Relaxed structures: amorphous In66Sn23Al11 oxide

A learned potential made each cell by melting and quenching, and DFT then relaxed it at 0 K.

A cell of the glass, with its volume free (Al4In26O63Sn9), relaxed in r2SCAN+rVV10:
102
Lattice="10.8761 0 0 0 10.8761 0 0 0 10.8761" pbc="T T T"
In 5.121 6.128 0.351
Al 0.263 9.652 0.392
In 10.136 5.379 0.534
O 2.994 6.217 0.573
In 7.727 3.048 0.71
O 0.848 0.425 0.808
O 1.539 8.567 0.822
O 5.365 4.059 1.046
In 8.029 8.291 1.132
O 9.528 9.897 1.104
O 3.901 10.431 1.21
In 5.87 0.175 1.263
Sn 2.61 0.987 1.625
Sn 9.912 0.984 1.79
O 6.235 7.205 1.812
O 8.58 4.596 1.978
O 0.446 5.856 2.217
Sn 2.111 7.003 2.154
O 2.667 2.873 2.293
O 8.206 1.91 2.425
O 10.642 2.7 2.538
O 6.937 9.599 2.63
O 5.39 1.643 2.789
Sn 4.42 3.528 2.889
O 8.84 7.618 2.996
O 3.836 7.81 3.047
In 7.355 5.91 3.212
Al 5.545 8.485 3.201
In 1.154 4.039 3.341
O 1.876 0.419 3.402
O 2.842 5.29 3.375
Al 9.088 3.374 3.511
O 10.08 10.716 3.537
O 1.168 8.11 3.579
O 5.415 5.052 3.688
O 4.727 9.932 4.015
Sn 8.543 9.501 4.055
In 2.632 9.485 4.197
O 10.19 4.731 4.311
In 10.508 6.847 4.251
O 7.742 4.214 4.412
O 6.238 7.445 4.55
Sn 5.564 0.819 4.664
In 4.069 6.413 4.718
O 4.337 2.744 4.845
Sn 0.479 0.967 4.876
O 9.68 2.268 4.878
O 7.385 10.742 5.089
O 1.37 2.815 5.212
O 9.123 8.161 5.45
In 6.041 4.052 5.575
O 1.001 5.968 5.733
O 3.02 7.967 5.834
O 1.868 10.576 5.9
O 6.603 2.115 6.015
O 10.161 0.095 6.291
O 4.152 5.003 6.346
O 4.651 0.363 6.354
In 8.559 1.396 6.372
In 10.576 4.357 6.394
In 7.463 7.505 6.526
In 2.933 3.204 6.555
Al 1.724 7.124 6.8
O 6.729 5.525 6.905
In 3.957 9.472 7.054
O 5.485 8.022 7.296
O 0.404 8.091 7.36
O 9.236 3.159 7.616
O 9.265 5.865 7.612
In 0.589 10.126 7.625
O 1.27 3.862 7.811
In 5.863 1.279 7.883
O 7.791 0.583 8.137
In 4.838 6.085 8.098
O 3.919 2.271 8.223
O 2.718 6.611 8.174
O 8.062 8.538 8.346
Sn 7.824 4.7 8.498
O 0.943 1.087 8.649
O 2.468 9.55 8.62
O 6.324 3.296 8.653
In 9.898 7.476 8.863
O 4.915 10.548 8.889
In 2.918 0.651 9.209
In 6.137 8.817 9.196
In 10.555 2.635 9.297
In 1.905 4.933 9.536
O 6.498 5.954 9.529
O 3.985 4.744 9.568
O 10.523 9.547 9.588
In 8.682 10.598 9.721
O 0.636 6.553 9.929
In 2.478 7.856 9.946
O 4.581 7.741 9.976
Sn 4.846 3.056 10.097
O 8.806 4.129 10.144
O 9.296 1.505 10.73
O 0.606 3.829 10.713
O 6.256 1.738 10.797
O 3.295 1.931 10.786
O 9.031 7.05 10.777
O 7.046 9.784 10.814

A cell of the glass, with its volume free (Al4In26O63Sn9), relaxed in r2SCAN+rVV10:
102
Lattice="11.0062 0 0 0 11.0062 0 0 0 11.0062" pbc="T T T"
O 1.102 2.93 0.077
O 4.757 5.249 0.247
Al 6.281 4.298 0.332
O 10.74 6.484 0.594
In 7.05 7.576 0.551
Sn 8.237 10.492 0.627
O 7.48 5.507 0.726
O 1.89 0.094 1.043
O 9.804 0.836 1.29
O 2.975 8.063 1.336
O 1.995 5.255 1.382
O 0.149 8.984 1.49
O 6.558 3.084 1.613
O 9.938 3.566 1.715
In 9.228 5.518 1.784
O 8.483 8.73 1.756
In 5.331 1.361 1.899
O 3.255 2.304 1.872
In 3.881 6.094 1.935
In 1.108 7.168 2.03
O 7.244 0.493 2.06
In 1.247 3.39 2.127
O 5.585 7.505 2.11
Sn 0.299 10.861 2.272
In 8.398 2.232 2.377
O 4.172 10.918 2.825
Al 2.787 1.018 3.196
O 0.988 1.576 3.169
O 10.422 6.588 3.223
In 3.526 8.974 3.245
O 7.848 5.774 3.531
O 4.759 5.319 3.621
In 9.397 8.393 3.645
O 2.362 7.071 3.686
O 1.887 10.27 3.835
Sn 6.19 6.959 3.935
O 10.177 10.329 3.893
O 1.338 4.139 4.128
O 9.096 2.172 4.278
O 3.58 2.051 4.42
In 3.451 4.125 4.652
O 4.788 8.233 4.707
O 7.622 8.304 4.688
In 0.787 6.166 4.913
In 10.966 2.755 5.169
O 6.404 0.486 5.269
O 0.036 8.125 5.349
Sn 8.066 5.087 5.403
Sn 0.523 10.099 5.435
O 6.947 3.461 5.504
O 10.073 4.919 5.517
O 6.288 6.143 5.803
O 0.764 1.001 5.923
Sn 7.961 1.709 5.936
In 4.751 1.468 6.038
O 2.601 5.662 6.107
In 7.008 9.626 6.164
In 4.262 7.096 6.4
O 4.249 3.483 6.545
O 8.685 10.937 6.549
O 3.275 0.267 6.783
O 9.47 2.616 6.855
O 1.067 3.505 7.129
O 2.724 8.369 7.174
O 5.399 8.712 7.348
O 0.293 9.822 7.44
O 6.427 2.021 7.536
O 8.022 5.146 7.518
In 6.112 4.161 7.58
In 10.147 4.346 7.734
Sn 2.805 4.349 7.772
In 1.551 1.302 7.856
O 10.403 6.463 7.936
In 0.879 7.85 7.934
O 4.565 5.57 7.977
O 7.916 8.971 8.09
Sn 3.792 9.889 8.095
In 9.569 10.605 8.427
In 8.377 6.941 8.543
O 5.66 10.729 8.641
O 2.973 2.654 8.879
O 10.828 1.176 8.995
Al 6.334 9.048 9.056
O 2.22 5.743 9.166
O 2.548 10.95 9.365
Sn 6.263 1.491 9.478
O 6.307 7.251 9.505
O 6.324 3.547 9.713
In 4.271 6.6 9.746
O 3.966 8.652 9.741
O 10.048 4.171 9.785
O 0.835 8.239 9.973
O 8.108 1.086 10.159
O 8.848 7.45 10.407
O 9.724 9.894 10.398
In 0.813 5.053 10.517
In 10.112 2.232 10.586
In 2.825 1.694 10.799
O 6.708 9.545 10.759
O 4.885 1.251 10.871
In 2.285 9.426 10.861
Al 10.315 8.26 10.95

A cell of the glass, with its volume free (Al5In25O63Sn9), relaxed in r2SCAN+rVV10:
102
Lattice="11.0596 0 0 0 11.0596 0 0 0 11.0596" pbc="T T T"
Sn 9.829 0.782 0.073
Sn 2.64 2.075 0.319
O 4.551 1.138 0.376
O 2.116 0.155 0.603
In 0.712 5.107 0.917
In 9.741 8.264 0.867
O 3.001 8.549 0.855
O 5.048 3.853 1.028
O 10.648 10.101 0.952
O 7.902 0.808 1.126
O 10.094 6.289 1.064
O 6.055 9.537 1.098
Sn 6.21 2.191 1.249
In 6.307 7.441 1.359
In 4.02 10.433 1.458
Sn 8.636 4.942 1.602
O 10.642 1.388 1.848
O 2.398 5.889 1.84
O 2.773 2.792 2.157
O 10.328 4.085 2.234
O 7.571 3.326 2.361
Sn 7.195 10.55 2.431
In 3.915 4.586 2.628
O 7.536 6.288 2.574
O 8.566 9.019 2.593
O 5.646 0.806 2.68
Sn 2.964 7.674 2.73
In 0.646 10.787 2.679
O 4.787 6.624 2.752
Al 10.34 2.572 3.106
O 1.293 8.772 3.103
O 4.302 9.214 3.216
O 2.55 0.34 3.272
Al 2.409 2.116 3.778
O 5.526 4.009 3.943
O 0.688 2.271 4.126
Al 7.445 3.252 4.229
O 9.072 2.415 4.34
In 6.28 6.063 4.273
O 7.492 10.553 4.364
O 2.958 3.823 4.456
O 10.672 10.208 4.493
O 2.259 6.949 4.623
Sn 8.922 9.128 4.668
In 4.014 10.59 4.723
O 10.224 7.553 4.896
O 7.765 4.8 5.098
Sn 0.883 8.667 5.138
O 3.603 1.563 5.158
O 6.417 2.192 5.22
Al 4.776 2.989 5.251
O 7.526 7.609 5.261
O 10.713 4.593 5.434
In 1.662 4.991 5.597
O 4.632 6.152 5.561
In 9.253 5.975 5.927
O 2.845 9.112 5.859
In 10.531 2.562 5.996
Al 3.364 7.324 6.108
In 7.268 0.613 6.186
O 5.434 10.304 6.28
O 0.644 0.966 6.638
O 8.601 9.992 6.586
In 6.508 8.59 6.768
O 4.316 3.423 6.894
In 2.502 1.893 7.054
O 2.095 6.45 7.101
O 0.306 8.958 7.073
O 9.053 1.686 7.288
O 1.375 3.612 7.28
In 5.006 5.313 7.427
O 4.612 7.748 7.413
In 10.351 10.775 7.666
O 9.775 6.237 7.945
O 6.485 1.365 7.974
In 3.801 9.578 7.964
O 3.249 0.422 8.157
O 6.769 5.117 8.444
In 0.536 7.317 8.435
O 7.403 8.195 8.493
Sn 8.031 1.983 9.04
In 2.064 4.285 9.106
O 3.919 5.287 9.219
O 2.383 8.581 9.169
In 4.883 1.204 9.262
In 8.207 6.478 9.318
O 5.168 10.152 9.49
O 0.082 0.298 9.573
O 3.319 2.613 9.571
O 8.449 0.019 9.679
O 10.716 8.37 10.008
In 7.03 9.552 10.022
O 1.39 6.044 10.063
O 6.471 2.575 10.281
O 9.383 2.577 10.341
In 5.749 4.715 10.315
In 3.305 7.081 10.349
In 1.183 9.777 10.428
O 5.283 6.757 10.821
O 1.208 3.409 10.902
O 7.799 5.096 10.896
O 7.921 7.918 11.022

A cell of the glass, with its volume free (Al4In26O63Sn9), relaxed in r2SCAN+rVV10:
102
Lattice="11.0453 0 0 0 11.0453 0 0 0 11.0453" pbc="T T T"
In 8.898 1.479 0.147
In 10.956 8.708 0.085
Sn 6.314 10.193 0.064
O 4.326 10.761 0.492
In 10.687 5.421 0.705
O 1.417 10.049 0.653
O 3.181 5.525 0.774
O 5.896 6.026 0.81
O 0.642 7.101 1.223
O 7.575 2.769 1.341
In 7.576 4.969 1.307
O 4.592 2.465 1.506
O 0.695 3.731 1.499
O 3.681 8.347 1.475
In 2.795 3.694 1.605
O 9.862 9.619 1.635
O 6.694 9.209 1.725
O 9.709 1.479 2.192
In 0.168 11.029 2.257
O 9.457 4.831 2.394
In 2.353 6.949 2.37
In 5.543 7.433 2.404
In 3.644 10.217 2.528
O 7.554 6.739 2.683
In 8.565 8.652 2.862
Sn 8.064 2.213 3.207
Al 4.694 2.286 3.239
O 1.939 0.116 3.342
O 4.836 0.587 3.521
O 3.3 3.31 3.619
In 0.13 3.942 3.55
O 1.494 5.545 3.715
O 4.099 6.445 3.702
O 6.196 3.025 3.763
O 4.958 8.964 3.842
O 9.944 7.577 4.07
O 1.892 8.41 4.085
In 8.803 5.877 4.248
O 10.564 10.651 4.409
O 7.679 0.784 4.53
O 8.613 3.447 4.686
O 7.778 9.268 4.748
In 5.986 10.48 4.822
In 3.145 4.944 4.951
O 0.482 2.572 5.059
Sn 1.383 10.208 5.099
O 10.478 5.126 5.338
O 7.08 5.779 5.321
In 0.525 7.024 5.264
In 3.789 7.973 5.283
In 6.646 3.785 5.632
Sn 8.981 10.657 5.61
O 3.289 10.001 5.771
O 3.433 1.987 6.194
O 4.832 4.708 6.239
O 2.469 6.686 6.282
Al 1.621 2.373 6.402
In 9.951 3.343 6.425
O 0.447 8.995 6.405
O 9.412 1.282 6.744
O 5.59 0.098 6.784
O 1.435 0.507 6.839
O 2.222 4.083 6.754
O 5.176 8.016 6.945
In 6.684 6.629 7.097
Sn 3.618 0.247 7.269
O 8.176 10.246 7.44
O 6.211 2.851 7.528
Sn 4.088 3.433 7.592
O 8.577 4.436 7.649
O 0.053 6.754 7.597
O 8.421 7.386 7.801
O 0.474 2.64 7.89
In 7.055 0.852 8.089
Al 0.421 8.458 8.059
In 1.889 5.944 8.242
In 10.698 0.655 8.293
Al 4.879 8.561 8.573
O 3.718 1.744 8.717
O 3.699 9.879 8.718
In 9.565 5.945 8.827
O 6.194 5.592 8.86
O 10.546 9.693 8.949
O 3.359 4.715 9.03
Sn 7.247 3.855 9.147
In 8.46 8.964 9.131
O 8.263 2.134 9.281
O 1.518 7.99 9.363
O 6.325 8.992 9.496
O 4.125 7.417 9.685
O 0.344 4.996 9.757
O 6.024 0.804 9.969
In 0.919 3.006 9.959
O 5.47 3.563 10.22
O 10.78 1.342 10.298
Sn 4.654 5.575 10.368
O 9.496 7.448 10.376
O 8.591 4.75 10.507
In 2.931 9.054 10.608
O 8.244 10.576 10.617
Sn 4.43 1.775 10.684
O 2.541 2.39 10.994

A cell of the glass, with its volume free (Al4In26O63Sn9), relaxed in r2SCAN+rVV10:
102
Lattice="10.9714 0 0 0 10.9714 0 0 0 10.9714" pbc="T T T"
O 8.636 6.522 0.028
O 2.948 7.722 0.043
O 5.783 10.604 0.182
Sn 5.893 3.652 0.316
In 7.694 0.494 0.439
O 1.208 2.02 0.647
O 9.747 0.537 0.701
In 4.557 6.487 0.709
O 8.139 9.136 0.656
In 2.941 9.687 0.742
O 3.89 3.373 1.237
O 10.774 7.952 1.229
O 7 2.246 1.421
O 1.042 10.077 1.383
O 1.365 5.257 1.528
Sn 6.217 9.087 1.478
O 3.39 0.656 1.622
O 9.732 3.243 1.565
O 6.058 5.177 1.567
Sn 8.856 7.467 1.813
O 4.311 9.022 2.251
In 1.254 1.127 2.518
Sn 2.853 4.351 2.632
O 8.894 5.606 2.58
O 3.708 6.168 2.623
O 6.958 7.601 2.588
Al 0.177 9.163 2.738
In 10.8 4.633 2.837
O 6.64 10.533 2.816
Sn 8.336 2.717 2.898
In 4.563 0.194 3.318
O 9.451 8.77 3.288
O 1.348 3.173 3.35
In 6.825 5.68 3.485
O 0.13 10.771 3.673
O 1.358 8.305 3.822
In 3.662 7.782 3.941
O 6.926 3.623 3.983
O 2.645 0.948 4.142
O 8.446 1.177 4.18
O 3.717 3.887 4.432
O 0.034 5.975 4.402
In 8.109 9.992 4.373
O 9.668 3.558 4.47
O 5.421 6.656 4.825
O 3.625 9.647 4.814
O 5.432 0.974 5.022
In 1.564 10.273 5.122
O 7.949 6.226 5.289
Al 0.963 7.206 5.29
In 6.984 2.18 5.532
In 2.544 2.487 5.524
O 6.447 9.118 5.54
O 2.668 6.791 5.68
In 4.186 5.338 5.824
Sn 9.642 5.299 5.781
In 10.308 2.182 6.01
In 4.831 10.368 6.322
O 0.819 0.786 6.433
O 0.955 8.728 6.437
O 8.938 9.613 6.39
O 1.043 3.522 6.509
Sn 6.725 7.38 6.544
O 10.939 6.496 6.79
O 8.544 1.339 6.861
O 3.462 1.162 6.976
O 6.54 3.235 7.247
O 9.518 3.914 7.187
O 3.894 4.072 7.438
O 5.149 6.474 7.532
In 10.092 8.216 7.629
O 8.251 6.925 7.825
O 5.916 0.354 7.86
In 2.27 7.839 7.905
O 3.639 9.366 7.853
Sn 7.942 10.581 7.895
In 4.873 2.298 8.051
In 1.888 0.634 8.288
O 6.6 8.934 8.27
In 8.236 2.83 8.492
In 0.953 4.176 8.491
Al 4.179 5.404 8.592
O 2.498 5.959 8.729
O 9.105 9.325 9.132
O 2.299 2.594 9.199
O 0.665 8.266 9.315
O 7.989 0.921 9.418
In 5.031 9.903 9.351
O 0.291 0.322 9.506
O 10.139 2.904 9.634
In 7.637 7.744 9.712
O 0.019 5.376 9.874
O 3.178 0.006 9.988
O 5.013 2.219 10.134
O 7.495 3.942 10.105
O 4.786 5.055 10.164
Al 10.746 1.6 10.638
In 10.546 9.673 10.674
O 5.732 7.955 10.766
In 9.341 4.56 10.855
In 1.122 6.739 10.901
Sn 3.141 1.911 10.951

A cell of the glass, with its volume free (Al5In25O63Sn9), relaxed in r2SCAN+rVV10:
102
Lattice="10.9394 0 0 0 10.9394 0 0 0 10.9394" pbc="T T T"
In 7.325 2.779 0.013
O 0.755 7.11 0.002
O 9.163 10.058 0.297
O 6.588 0.86 0.363
O 4.361 3.601 0.759
Sn 0.338 5.275 0.767
In 7.88 6.16 0.913
O 3.636 6.7 1.012
O 8.844 1.756 1.082
In 5.559 8.136 1.138
In 10.883 9.029 1.054
Al 8.01 0.107 1.323
O 1.138 3.545 1.431
In 2.824 10.221 1.389
In 10.911 1.7 1.476
O 6.985 4.142 1.693
O 9.51 5.151 1.71
O 3.071 1.279 1.766
O 6.878 9.678 1.792
O 1.717 8.602 2.23
O 0.608 10.807 2.162
O 1.047 5.969 2.51
O 9.687 8.082 2.496
In 5.048 3.956 2.646
O 6.953 7.117 2.555
O 4.211 8.914 2.587
Sn 2.788 6.977 2.832
O 8.646 10.771 3.082
In 8.437 3.875 3.196
O 10.147 2.636 3.33
Sn 7.881 8.815 3.295
Al 3.202 1.388 3.545
In 1.36 3.939 3.511
O 3.33 4.947 3.568
O 4.729 2.198 3.771
In 10.393 6.654 3.885
In 1.018 9.798 4.079
O 3.002 10.678 4.139
O 7.448 2.278 4.289
O 4.096 7.171 4.417
Sn 9.137 1.19 4.489
O 2.007 2.258 4.493
Sn 4.371 9.197 4.548
O 5.88 4.513 4.607
O 1.339 7.704 4.553
O 8.768 5.337 4.653
O 6.341 9.176 4.792
O 10.891 0.381 4.882
O 0.468 5.091 4.896
O 8.843 7.978 4.936
Sn 5.739 2.573 5.502
Sn 4.299 5.473 5.505
In 7.532 6.476 5.926
O 5.23 0.644 6.073
O 9.704 2.534 6.102
O 8.496 10.847 6.07
In 0.81 1.693 6.229
O 3.34 9.03 6.271
In 10.129 4.638 6.394
O 0.585 9.409 6.435
O 4.022 3.637 6.462
Sn 1.714 7.678 6.578
O 2.677 5.84 6.73
In 9.533 8.961 6.667
In 6.645 10.059 6.742
O 5.67 6.294 6.778
O 10.715 6.746 6.999
O 6.936 2.844 7.073
O 1.008 3.56 7.381
O 7.567 8.175 7.36
In 3.771 10.934 7.432
O 8.413 5.27 7.498
O 1.97 0.73 7.638
Al 2.69 4.206 7.587
In 8.534 1.429 7.651
O 10.476 1.009 8.205
O 5.104 9.532 8.18
Al 7.478 4.014 8.272
O 1.568 8.129 8.532
O 7.201 0.173 8.554
In 5.885 7.537 8.636
In 0.74 10.299 8.727
O 9.848 9.096 8.765
O 4.035 6.748 9.127
In 10.596 6.914 9.077
In 10.924 2.842 9.185
O 8.706 2.995 9.167
O 3.033 3.956 9.29
O 4.187 0.973 9.43
O 6.373 4.103 9.612
O 10.84 4.844 9.806
Sn 5.693 10.665 9.892
Al 8.557 8.963 9.998
O 6.81 8.952 10.089
In 4.59 5.119 10.316
In 2.731 7.897 10.272
O 8.969 7.267 10.407
O 1.026 1.671 10.514
O 1.505 9.729 10.629
In 3.057 2.281 10.713
O 6.162 6.539 10.749
O 4.27 9.437 10.906
